Relaxed structures from a DFT study of COH adsorbed on Al/Ni-terminated NiAl(110)

They can include metastable forms and reference structures, such as a clean host or a free molecule. Learned potentials proposed many of the starting structures, and made any amorphous part.

A slab (Al32CHNi32O), relaxed in rev-vdW-DF2 with the first 32 atoms held:
67
Lattice="9.9787 0 0 -3.3262 9.408 0 0 0 22.5" pbc="T T F"
Ni 0 0 6
Al 2.495 0 6
Ni 4.989 0 6
Al 7.484 0 6
Al -0.832 2.352 6
Ni 1.663 2.352 6
Al 4.158 2.352 6
Ni 6.652 2.352 6
Ni -1.663 4.704 6
Al 0.832 4.704 6
Ni 3.326 4.704 6
Al 5.821 4.704 6
Al -2.495 7.056 6
Ni 0 7.056 6
Al 2.495 7.056 6
Ni 4.989 7.056 6
Al 0.832 1.176 8.037
Ni 3.326 1.176 8.037
Al 5.821 1.176 8.037
Ni 8.316 1.176 8.037
Ni 0 3.528 8.037
Al 2.495 3.528 8.037
Ni 4.989 3.528 8.037
Al 7.484 3.528 8.037
Al -0.832 5.88 8.037
Ni 1.663 5.88 8.037
Al 4.158 5.88 8.037
Ni 6.653 5.88 8.037
Ni -1.663 8.232 8.037
Al 0.832 8.232 8.037
Ni 3.326 8.232 8.037
Al 5.821 8.232 8.037
Ni 1.672 2.344 10.024
Al 4.165 2.346 10.042
Al 0.832 4.704 10.044
Ni 3.337 4.698 10.024
Ni 8.305 4.709 10.024
Al 2.488 7.046 10.05
Ni -0.009 7.064 10.024
Al 7.477 7.061 10.042
Al 2.495 0 10.061
Ni 5.015 0.002 10.054
Al 7.485 0.001 10.098
Ni 6.658 2.329 10.055
Al -0.826 2.36 10.054
Al 5.822 4.704 10.061
Ni 4.984 7.08 10.054
Ni 6.629 9.405 10.055
Ni 3.357 1.181 11.977
Ni 4.995 3.498 11.975
Ni 0.021 3.557 11.973
Ni 1.644 5.852 11.975
Ni 6.648 5.91 11.977
Ni -1.692 8.226 11.975
Ni 3.204 8.057 12.144
Al 0.885 1.192 12.176
Al 5.848 1.159 12.161
Ni 8.437 1.346 12.152
Al 2.501 3.523 12.167
Al 7.483 3.582 12.176
Al 4.162 5.824 12.172
Al -0.837 5.883 12.167
Al 0.779 8.217 12.172
Al 5.798 8.251 12.16
C 4.156 9.404 13.111
O 7.502 0.022 14.494
H 3.645 8.681 14.835

A slab (Al32CHNi32O), relaxed in rev-vdW-DF2 with the first 32 atoms held:
67
Lattice="9.9787 0 0 -3.3262 9.408 0 0 0 22.5" pbc="T T F"
Ni 0 0 6
Al 2.495 0 6
Ni 4.989 0 6
Al 7.484 0 6
Al -0.832 2.352 6
Ni 1.663 2.352 6
Al 4.158 2.352 6
Ni 6.652 2.352 6
Ni -1.663 4.704 6
Al 0.832 4.704 6
Ni 3.326 4.704 6
Al 5.821 4.704 6
Al -2.495 7.056 6
Ni 0 7.056 6
Al 2.495 7.056 6
Ni 4.989 7.056 6
Al 0.832 1.176 8.037
Ni 3.326 1.176 8.037
Al 5.821 1.176 8.037
Ni 8.316 1.176 8.037
Ni 0 3.528 8.037
Al 2.495 3.528 8.037
Ni 4.989 3.528 8.037
Al 7.484 3.528 8.037
Al -0.832 5.88 8.037
Ni 1.663 5.88 8.037
Al 4.158 5.88 8.037
Ni 6.653 5.88 8.037
Ni -1.663 8.232 8.037
Al 0.832 8.232 8.037
Ni 3.326 8.232 8.037
Al 5.821 8.232 8.037
Ni 4.979 0.006 10.024
Al 7.484 0 10.043
Al 9.14 2.342 10.05
Al 4.151 2.357 10.042
Ni 6.644 2.36 10.024
Ni 4.999 7.048 10.024
Al -2.487 7.05 10.042
Ni -3.316 9.402 10.024
Al 2.495 0 10.061
Ni 1.657 2.376 10.054
Ni -1.638 4.706 10.054
Al 0.832 4.704 10.098
Ni 3.303 4.701 10.055
Al 5.821 4.704 10.061
Ni 0.006 7.032 10.055
Al 2.501 7.064 10.054
Ni 8.297 1.148 11.975
Ni 3.322 1.206 11.977
Ni 4.96 3.523 11.975
Ni 6.683 5.886 11.977
Ni -1.657 8.201 11.975
Ni 3.347 8.261 11.973
Ni -0.123 3.353 12.143
Al 0.836 1.121 12.171
Al 5.816 1.18 12.167
Al 2.471 3.547 12.16
Al 7.431 3.513 12.172
Al -0.804 5.863 12.161
Al 4.21 5.896 12.176
Ni 1.784 6.05 12.152
Al 5.827 8.228 12.167
Al 0.83 8.287 12.176
C 0.83 4.7 13.112
O 0.851 4.726 14.495
H 0.325 3.973 14.836
